Relaxed surfaces of Sc2ReRu (Fm-3m)

Miller indices refer to the conventional cell with roughly a = 6.5 Å. A slab's termination, or an adsorbate's site, needn't be the most stable one. Unless it was free, the lattice is the bulk crystal's, which may come from another functional.

A (311) slab (14 Re, 14 Ru and 28 Sc atoms), relaxed in r2SCAN:
56
Lattice="4.5539 0 0 0 15.1034 0 0 0 28.4924" pbc="T T F"
Sc 0 1.508 7.03
Ru 0 3.876 7.358
Sc 2.277 5.971 7.917
Re 2.277 3.294 8.153
Re 0 13.788 8.472
Sc 0 8.189 8.928
Sc 2.277 0.669 8.991
Ru 0 5.534 9.297
Ru 2.277 13.198 9.362
Sc 2.277 10.38 9.863
Sc 0 2.84 9.997
Re 2.277 7.562 10.171
Re 0 15.096 10.365
Sc 2.277 4.863 10.87
Sc 0 12.281 10.895
Ru 0 9.596 11.226
Ru 2.277 2.06 11.285
Sc 0 6.925 11.798
Sc 2.277 14.427 11.893
Re 0 4.209 12.324
Re 2.277 11.655 12.256
Sc 2.277 8.924 12.711
Sc 0 1.48 12.872
Ru 0 13.729 13.2
Ru 2.277 6.241 13.328
Sc 2.277 3.474 13.746
Sc 0 10.938 13.745
Re 2.277 0.687 14.246
Re 0 8.238 14.246
Sc 0 5.538 14.748
Sc 2.277 13.003 14.746
Ru 2.277 10.235 15.165
Ru 0 2.747 15.292
Sc 0 14.997 15.621
Sc 2.277 7.553 15.782
Re 2.277 4.821 16.236
Re 0 12.267 16.168
Sc 2.277 2.049 16.599
Sc 0 9.552 16.695
Ru 2.277 14.416 17.208
Ru 0 6.881 17.267
Sc 0 4.195 17.598
Sc 2.277 11.613 17.622
Re 0 1.381 18.127
Re 2.277 8.915 18.321
Sc 0 13.637 18.495
Sc 2.277 6.096 18.63
Ru 2.277 3.278 19.13
Ru 0 10.942 19.195
Sc 2.277 0.704 19.502
Sc 0 8.287 19.564
Re 0 2.689 20.02
Re 2.277 13.183 20.339
Sc 2.277 10.505 20.575
Ru 0 12.6 21.134
Sc 0 14.968 21.463

A (311) slab (7 Re, 7 Ru and 14 Sc atoms), relaxed in r2SCAN with the first 10 atoms held:
28
Lattice="4.5539 0 0 -2.2769 7.5517 0 0 0 28.0069" pbc="T T F"
Ru 2.277 6.179 11.819
Sc 2.277 3.433 12.304
Re 2.277 0.687 12.79
Sc 0 5.492 13.275
Ru 0 2.746 13.761
Sc 0 0 14.246
Re 2.277 4.806 14.732
Sc 2.277 2.06 15.217
Ru 0 6.865 15.703
Sc 0 4.119 16.188
Sc 2.277 0.421 7.415
Sc 0 2.451 8.382
Ru 0 5.612 8.525
Re 2.277 7.267 8.809
Sc 2.277 4.562 9.271
Ru 2.277 1.956 9.734
Sc 0 6.988 10.547
Re 0 4.155 10.56
Sc 0 1.359 11.321
Re 0 1.418 16.73
Sc 2.277 6.188 17.115
Ru 2.277 3.562 17.84
Sc 2.277 0.769 18.018
Re 0 5.489 18.758
Sc 0 2.59 19.131
Ru 2.277 7.418 19.57
Sc 2.277 4.898 20.168
Re 0 7.026 20.474

A (110) slab (14 Re, 14 Ru and 28 Sc atoms), relaxed in r2SCAN:
56
Lattice="6.4401 0 0 0 9.1077 0 0 0 28.5616" pbc="T T F"
Sc 1.573 3.133 6.735
Sc 4.847 7.687 6.731
Sc 4.833 2.166 7.057
Sc 1.586 6.719 7.055
Ru 2.843 0.18 7.684
Re 0.416 0.254 7.658
Ru 3.582 4.739 7.683
Re 6.01 4.807 7.661
Ru 0.384 2.233 9.106
Re 2.801 2.203 9.1
Re 3.629 6.766 9.089
Ru 6.046 6.778 9.117
Sc 4.835 0.176 9.717
Sc 1.598 4.73 9.716
Sc 4.804 4.081 9.928
Sc 1.62 8.634 9.928
Sc 1.63 2.145 11.937
Sc 4.8 6.699 11.936
Re 0.026 4.414 11.968
Ru 3.191 4.417 11.977
Ru 3.239 8.973 11.973
Re 6.406 8.965 11.971
Sc 4.853 2.126 12.125
Sc 1.581 6.68 12.125
Ru 0.047 2.149 14.253
Re 3.192 2.147 14.253
Sc 1.604 4.404 14.253
Sc 4.84 4.447 14.253
Re 3.241 6.7 14.253
Ru 6.386 6.704 14.253
Sc 1.596 9.001 14.253
Sc 4.828 8.958 14.253
Sc 4.853 2.126 16.382
Sc 1.581 6.68 16.382
Re 0.026 4.414 16.539
Ru 3.191 4.417 16.53
Ru 3.239 8.973 16.534
Re 6.406 8.965 16.536
Sc 1.63 2.145 16.57
Sc 4.8 6.699 16.571
Sc 4.804 4.081 18.579
Sc 1.62 8.634 18.579
Sc 4.835 0.176 18.79
Sc 1.598 4.73 18.791
Ru 0.384 2.233 19.4
Re 2.801 2.203 19.407
Re 3.629 6.766 19.418
Ru 6.046 6.778 19.39
Ru 2.843 0.18 20.823
Re 0.416 0.254 20.849
Ru 3.582 4.739 20.824
Re 6.01 4.807 20.846
Sc 4.833 2.166 21.449
Sc 1.586 6.719 21.452
Sc 1.573 3.133 21.772
Sc 4.847 7.687 21.776

A (100) slab (10 Re, 10 Ru and 20 Sc atoms), relaxed in r2SCAN:
40
Lattice="4.5539 0 0 0 9.1077 0 0 0 31.0003" pbc="T T F"
Sc 2.277 8.917 7.382
Re 0 1.806 7.915
Sc 0 5.938 8.028
Ru 2.277 1.989 8.898
Re 0 8.839 8.935
Ru 2.277 6.929 9.082
Sc 2.277 4.539 10.416
Sc 0 2.259 10.656
Sc 2.277 9.052 10.726
Sc 0 6.712 10.916
Re 2.277 2.364 12.149
Ru 0 9.106 12.243
Ru 0 4.474 12.32
Re 2.277 6.737 12.292
Sc 2.277 0.018 13.858
Sc 0 2.256 13.862
Sc 2.277 4.533 13.887
Sc 0 6.835 13.946
Re 0 0 15.5
Ru 2.277 2.269 15.489
Re 0 4.554 15.5
Ru 2.277 6.839 15.511
Sc 0 2.273 17.054
Sc 2.277 4.574 17.114
Sc 0 6.852 17.138
Sc 2.277 9.09 17.143
Re 2.277 2.371 18.709
Ru 0 4.634 18.68
Ru 0 0.002 18.757
Re 2.277 6.744 18.851
Sc 0 2.396 20.084
Sc 2.277 0.056 20.274
Sc 0 6.849 20.344
Sc 2.277 4.569 20.584
Ru 2.277 2.179 21.919
Re 0 0.269 22.066
Ru 2.277 7.119 22.102
Sc 0 3.17 22.973
Re 0 7.302 23.086
Sc 2.277 0.191 23.618
